Relaxed structures: Cs3K2AuAs2

One point defect at a time was put into Cs3K2AuAs2: Au-on-As antisite; Ar interstitial. The perfect cell has 32 atoms. Its lattice was held, and the atoms relaxed.

Cs3K2AuAs2 (R-3m), relaxed in N12 (VASP):
{"group": "R-3m", "cell": {"a": 6.048, "c": 27.807}, "sites": [["As", "6c", 0, 0, 0.4096], ["Au", "3b", 0, 0, 0.5], ["Cs", "3a", 0, 0, 0], ["Cs", "6c", 0, 0, 0.1351], ["K", "6c", 0, 0, 0.2855]]}

Cs3K2AuAs2 (R-3m), relaxed in r2SCAN+D4 (our DFT code):
{"group": "R-3m", "cell": {"a": 6.013, "c": 27.639}, "sites": [["As", "6c", 0, 0, 0.4088], ["Au", "3b", 0, 0, 0.5], ["Cs", "3a", 0, 0, 0], ["Cs", "6c", 0, 0, 0.1362], ["K", "6c", 0, 0, 0.2858]]}

Cs3K2AuAs2 (R-3m), relaxed in rev-vdW-DF2 (CP2K):
{"group": "R-3m", "cell": {"a": 6.04, "c": 27.858}, "sites": [["As", "6c", 0, 0, 0.4084], ["Au", "3b", 0, 0, 0.5], ["Cs", "3a", 0, 0, 0], ["Cs", "6c", 0, 0, 0.1362], ["K", "6c", 0, 0, 0.2848]]}

A neutral Au-on-As antisite in Cs3K2AuAs2 (R-3m), 32-atom cell, relaxed in HSE06 (our DFT code):
{"group": "R3m", "cell": {"a": 12.143, "c": 27.908}, "sites": [["As", "3a", 0, 0, 0.8941], ["As", "9b", 0.0038, 0.5019, 0.0917], ["As", "9b", 0.1685, 0.337, 0.245], ["Au", "3a", 0, 0, 0.0837], ["Au", "3a", 0, 0, 0.984], ["Au", "9b", 0.1679, 0.3358, 0.3352], ["Cs", "3a", 0, 0, 0.3656], ["Cs", "3a", 0, 0, 0.4993], ["Cs", "3a", 0, 0, 0.6348], ["Cs", "9b", 0.0225, 0.5112, 0.5018], ["Cs", "9b", 0.1685, 0.3369, 0.9694], ["Cs", "9b", 0.172, 0.344, 0.6989], ["K", "3a", 0, 0, 0.217], ["K", "3a", 0, 0, 0.7737], ["K", "9b", 0.0038, 0.5019, 0.2156], ["K", "9b", 0.0042, 0.5021, 0.7916]]}

A neutral Au-on-As antisite in Cs3K2AuAs2 (R-3m), 32-atom cell, relaxed in PBEsol (our DFT code):
{"group": "R3m", "cell": {"a": 11.904, "c": 27.448}, "sites": [["As", "3a", 0, 0, 0.8939], ["As", "9b", 0.004, 0.502, 0.0926], ["As", "9b", 0.168, 0.3359, 0.2441], ["Au", "3a", 0, 0, 0.0847], ["Au", "3a", 0, 0, 0.9848], ["Au", "9b", 0.1683, 0.3366, 0.3352], ["Cs", "3a", 0, 0, 0.3648], ["Cs", "3a", 0, 0, 0.4983], ["Cs", "3a", 0, 0, 0.6342], ["Cs", "9b", 0.0218, 0.5109, 0.5022], ["Cs", "9b", 0.1682, 0.3364, 0.97], ["Cs", "9b", 0.1723, 0.3446, 0.6993], ["K", "3a", 0, 0, 0.2172], ["K", "3a", 0, 0, 0.7724], ["K", "9b", 0.0046, 0.5023, 0.2162], ["K", "9b", 0.0074, 0.5037, 0.7903]]}

A neutral Au-on-As antisite in Cs3K2AuAs2 (R-3m), 32-atom cell, relaxed in r2SCAN (our DFT code):
{"group": "R3m", "cell": {"a": 12.08, "c": 27.73}, "sites": [["As", "3a", 0, 0, 0.8953], ["As", "9b", 0.0038, 0.5019, 0.0917], ["As", "9b", 0.1682, 0.3364, 0.2439], ["Au", "3a", 0, 0, 0.0874], ["Au", "3a", 0, 0, 0.9868], ["Au", "9b", 0.1678, 0.3357, 0.3346], ["Cs", "3a", 0, 0, 0.3644], ["Cs", "3a", 0, 0, 0.4991], ["Cs", "3a", 0, 0, 0.6356], ["Cs", "9b", 0.0181, 0.5091, 0.5021], ["Cs", "9b", 0.1676, 0.3353, 0.9704], ["Cs", "9b", 0.1713, 0.3427, 0.6983], ["K", "3a", 0, 0, 0.2186], ["K", "3a", 0, 0, 0.7747], ["K", "9b", 0.003, 0.5015, 0.2146], ["K", "9b", 0.0069, 0.5034, 0.7905]]}

A neutral Au-on-As antisite in Cs3K2AuAs2 (R-3m), 32-atom cell, relaxed in N12 (VASP):
{"group": "R3m", "cell": {"a": 12.095, "c": 27.807}, "sites": [["As", "3a", 0, 0, 0.8943], ["As", "9b", 0.0036, 0.5018, 0.0918], ["As", "9b", 0.1685, 0.337, 0.2451], ["Au", "3a", 0, 0, 0.0835], ["Au", "3a", 0, 0, 0.9838], ["Au", "9b", 0.168, 0.3361, 0.3353], ["Cs", "3a", 0, 0, 0.3662], ["Cs", "3a", 0, 0, 0.4995], ["Cs", "3a", 0, 0, 0.6345], ["Cs", "9b", 0.0228, 0.5114, 0.5016], ["Cs", "9b", 0.169, 0.3379, 0.9694], ["Cs", "9b", 0.172, 0.344, 0.6987], ["K", "3a", 0, 0, 0.2175], ["K", "3a", 0, 0, 0.773], ["K", "9b", 0.0041, 0.502, 0.216], ["K", "9b", 0.0048, 0.5024, 0.7914]]}

A neutral Au-on-As antisite in Cs3K2AuAs2 (R-3m), 32-atom cell, relaxed in r2SCAN+D4 (our DFT code):
{"group": "R3m", "cell": {"a": 12.027, "c": 27.639}, "sites": [["As", "3a", 0, 0, 0.8954], ["As", "9b", 0.0039, 0.5019, 0.0919], ["As", "9b", 0.1681, 0.3363, 0.2435], ["Au", "3a", 0, 0, 0.0881], ["Au", "3a", 0, 0, 0.9872], ["Au", "9b", 0.1679, 0.3357, 0.3345], ["Cs", "3a", 0, 0, 0.3644], ["Cs", "3a", 0, 0, 0.499], ["Cs", "3a", 0, 0, 0.6355], ["Cs", "9b", 0.017, 0.5085, 0.5021], ["Cs", "9b", 0.1675, 0.335, 0.9703], ["Cs", "9b", 0.1711, 0.3423, 0.6984], ["K", "3a", 0, 0, 0.219], ["K", "3a", 0, 0, 0.7747], ["K", "9b", 0.0028, 0.5014, 0.2147], ["K", "9b", 0.0069, 0.5035, 0.7901]]}

A neutral Au-on-As antisite in Cs3K2AuAs2 (R-3m), 32-atom cell, relaxed in rev-vdW-DF2 (CP2K):
{"group": "R3m", "cell": {"a": 12.081, "c": 27.858}, "sites": [["As", "3a", 0, 0, 0.8955], ["As", "9b", 0.0038, 0.5019, 0.0924], ["As", "9b", 0.168, 0.3361, 0.2433], ["Au", "3a", 0, 0, 0.0878], ["Au", "3a", 0, 0, 0.9873], ["Au", "9b", 0.168, 0.3361, 0.3346], ["Cs", "3a", 0, 0, 0.3642], ["Cs", "3a", 0, 0, 0.4991], ["Cs", "3a", 0, 0, 0.6355], ["Cs", "9b", 0.0167, 0.5084, 0.5019], ["Cs", "9b", 0.1679, 0.3358, 0.9705], ["Cs", "9b", 0.1709, 0.3418, 0.698], ["K", "3a", 0, 0, 0.2177], ["K", "3a", 0, 0, 0.7744], ["K", "9b", 0.0029, 0.5015, 0.2162], ["K", "9b", 0.006, 0.503, 0.7893]]}

A neutral Ar interstitial in Cs3K2AuAs2 (R-3m), 32-atom cell, relaxed in HSE06 (our DFT code):
33
Lattice="-6.0717 3.5055 -9.3026 6.0717 3.5055 -9.3026 0 -7.011 -9.3026" pbc="T T T"
Cs -0.107 0.036 -24.028
Au 2.964 -1.727 -23.28
As -0.054 3.557 -20.939
As 3.133 -1.665 -20.756
As -2.951 -1.782 -20.713
K 0.007 -0.029 -19.935
Cs -0.194 -3.374 -18.163
K 0.66 3.143 -17.959
K -3.169 -1.657 -17.286
K 2.932 -1.708 -17.218
As -0.102 -0.003 -16.497
Ar -0.473 3.798 -15.475
Cs 2.897 1.852 -14.945
Cs -3.104 1.856 -14.726
Cs -0.108 -3.423 -14.546
Au -0.041 0.078 -13.977
Au 2.897 -5.159 -13.908
Cs -3.137 -1.674 -13.179
Cs 3.003 -1.653 -13.055
Cs 0.135 3.447 -12.422
As -0.01 -0.099 -11.453
K 0.288 -3.653 -10.71
K -2.99 1.791 -10.632
K 2.935 1.83 -10.536
Cs -2.508 -2.037 -9.536
Cs 3.083 -1.583 -9.195
Cs 5.965 3.409 -9.195
K -0.074 0.096 -7.916
As -0.033 -3.467 -7.327
As -3.067 1.871 -7.195
As 2.631 2.006 -7.121
Au -0.081 -3.439 -4.844
Cs -0.086 0.008 -3.754

A neutral Ar interstitial in Cs3K2AuAs2 (R-3m), 32-atom cell, relaxed in PBEsol (our DFT code):
33
Lattice="-5.9521 3.4364 -9.1492 5.9521 3.4364 -9.1492 0 -6.8728 -9.1492" pbc="T T T"
Cs -0.098 0.035 -23.63
Au 2.901 -1.699 -22.88
As -0.052 3.486 -20.603
As 3.081 -1.629 -20.375
As -2.889 -1.749 -20.341
K 0.012 -0.025 -19.619
Cs -0.179 -3.314 -17.863
K 0.602 3.105 -17.665
K -3.102 -1.628 -16.99
K 2.883 -1.66 -16.921
As -0.108 -0.005 -16.234
Ar -0.443 3.713 -15.185
Cs 2.829 1.822 -14.695
Cs -3.038 1.817 -14.483
Cs -0.098 -3.361 -14.308
Au 2.855 -5.065 -13.673
Au -0.038 0.085 -13.73
Cs -3.071 -1.642 -12.973
Cs 2.947 -1.624 -12.848
Cs 0.142 3.373 -12.19
As -0.007 -0.107 -11.225
K 0.261 -3.57 -10.559
K -2.933 1.75 -10.469
K 2.893 1.784 -10.379
Cs -2.499 -1.972 -9.379
Cs 3 -1.569 -9.051
Cs 5.848 3.365 -9.05
K -0.079 0.081 -7.771
As -0.035 -3.397 -7.261
As -3.008 1.84 -7.087
As 2.608 1.951 -7.027
Au -0.088 -3.366 -4.796
Cs -0.079 0.007 -3.698

A neutral Ar interstitial in Cs3K2AuAs2 (R-3m), 32-atom cell, relaxed in r2SCAN (our DFT code):
33
Lattice="-6.0402 3.4873 -9.2434 6.0402 3.4873 -9.2434 0 -6.9746 -9.2434" pbc="T T T"
Cs -0.103 0.026 -23.859
Au 2.94 -1.723 -23.123
As -0.048 3.534 -20.812
As -2.955 -1.761 -20.561
As 3.118 -1.655 -20.599
K 0.001 -0.034 -19.804
Cs -0.178 -3.365 -18.027
K 0.607 3.156 -17.844
K -3.142 -1.655 -17.192
K 2.935 -1.693 -17.133
As -0.092 -0.002 -16.402
Ar -0.438 3.761 -15.337
Cs 2.873 1.848 -14.822
Cs -3.076 1.849 -14.617
Cs -0.096 -3.413 -14.415
Au -0.041 0.088 -13.88
Au 2.901 -5.143 -13.82
Cs -3.123 -1.665 -13.133
Cs 2.989 -1.645 -13.011
Cs 0.14 3.425 -12.31
As -0.011 -0.101 -11.356
K 0.245 -3.61 -10.633
K -2.974 1.789 -10.561
K 2.936 1.811 -10.468
Cs -2.561 -1.989 -9.463
Cs 3.051 -1.593 -9.154
Cs 5.941 3.413 -9.152
K -0.069 0.078 -7.889
As -0.028 -3.452 -7.311
As -3.047 1.854 -7.158
As 2.651 1.976 -7.095
Au -0.084 -3.419 -4.833
Cs -0.084 0.007 -3.767

A neutral Ar interstitial in Cs3K2AuAs2 (R-3m), 32-atom cell, relaxed in N12 (VASP):
33
Lattice="-6.0477 3.4916 -9.2691 6.0477 3.4916 -9.2691 0 -6.9832 -9.2691" pbc="T T T"
Cs -0.11 0.039 -23.935
Au 2.941 -1.734 -23.192
As -0.056 3.542 -20.88
As 3.12 -1.655 -20.679
As -2.936 -1.778 -20.621
K 0.012 -0.039 -19.868
Cs -2.972 1.91 -18.428
Cs -0.094 6.891 -18.427
Cs -0.184 -3.37 -18.106
K 0.646 3.139 -17.916
K -3.152 -1.648 -17.206
K 2.923 -1.704 -17.137
As -0.104 -0.008 -16.434
Ar -0.479 3.793 -15.438
Cs 2.881 1.848 -14.918
Cs -3.093 1.85 -14.667
Cs -0.114 -3.409 -14.492
Au -0.034 0.092 -13.925
Au 2.887 -5.141 -13.838
Cs -3.124 -1.671 -13.13
Cs 2.987 -1.641 -13.001
Cs 0.132 3.432 -12.397
As -0.014 -0.101 -11.411
K 0.3 -3.644 -10.683
K -2.969 1.784 -10.599
K 2.921 1.827 -10.504
Cs -2.494 -2.032 -9.507
K -0.07 0.093 -7.867
As -0.028 -3.456 -7.313
As -3.054 1.87 -7.164
As 2.608 2.004 -7.074
Au -0.087 -3.422 -4.841
Cs -0.094 0.005 -3.732

A neutral Ar interstitial in Cs3K2AuAs2 (R-3m), 32-atom cell, relaxed in r2SCAN+D4 (our DFT code):
33
Lattice="-6.0133 3.4718 -9.2131 6.0133 3.4718 -9.2131 0 -6.9436 -9.2131" pbc="T T T"
Cs -0.099 0.024 -23.794
Au 2.925 -1.713 -23.045
As -0.049 3.519 -20.748
As -2.949 -1.751 -20.48
As 3.105 -1.647 -20.523
K 0.002 -0.033 -19.746
Cs -0.17 -3.355 -17.957
K 0.572 3.16 -17.788
K 2.929 -1.684 -17.075
K -3.124 -1.65 -17.126
As -0.089 -0.005 -16.353
Ar -0.411 3.729 -15.26
Cs 2.855 1.842 -14.77
Cs -3.06 1.84 -14.581
Cs -0.091 -3.4 -14.364
Au 2.899 -5.126 -13.768
Au -0.044 0.089 -13.831
Cs -3.109 -1.657 -13.088
Cs 2.977 -1.64 -12.978
Cs 0.136 3.413 -12.243
As -0.011 -0.101 -11.309
K 0.226 -3.583 -10.604
K -2.961 1.779 -10.532
K 2.93 1.799 -10.434
Cs -2.578 -1.964 -9.421
Cs 3.028 -1.602 -9.139
Cs 5.924 3.414 -9.138
K -0.067 0.071 -7.862
As -0.029 -3.435 -7.303
As -3.03 1.843 -7.141
As 2.659 1.957 -7.074
Au -0.086 -3.403 -4.827
Cs -0.081 0.006 -3.764
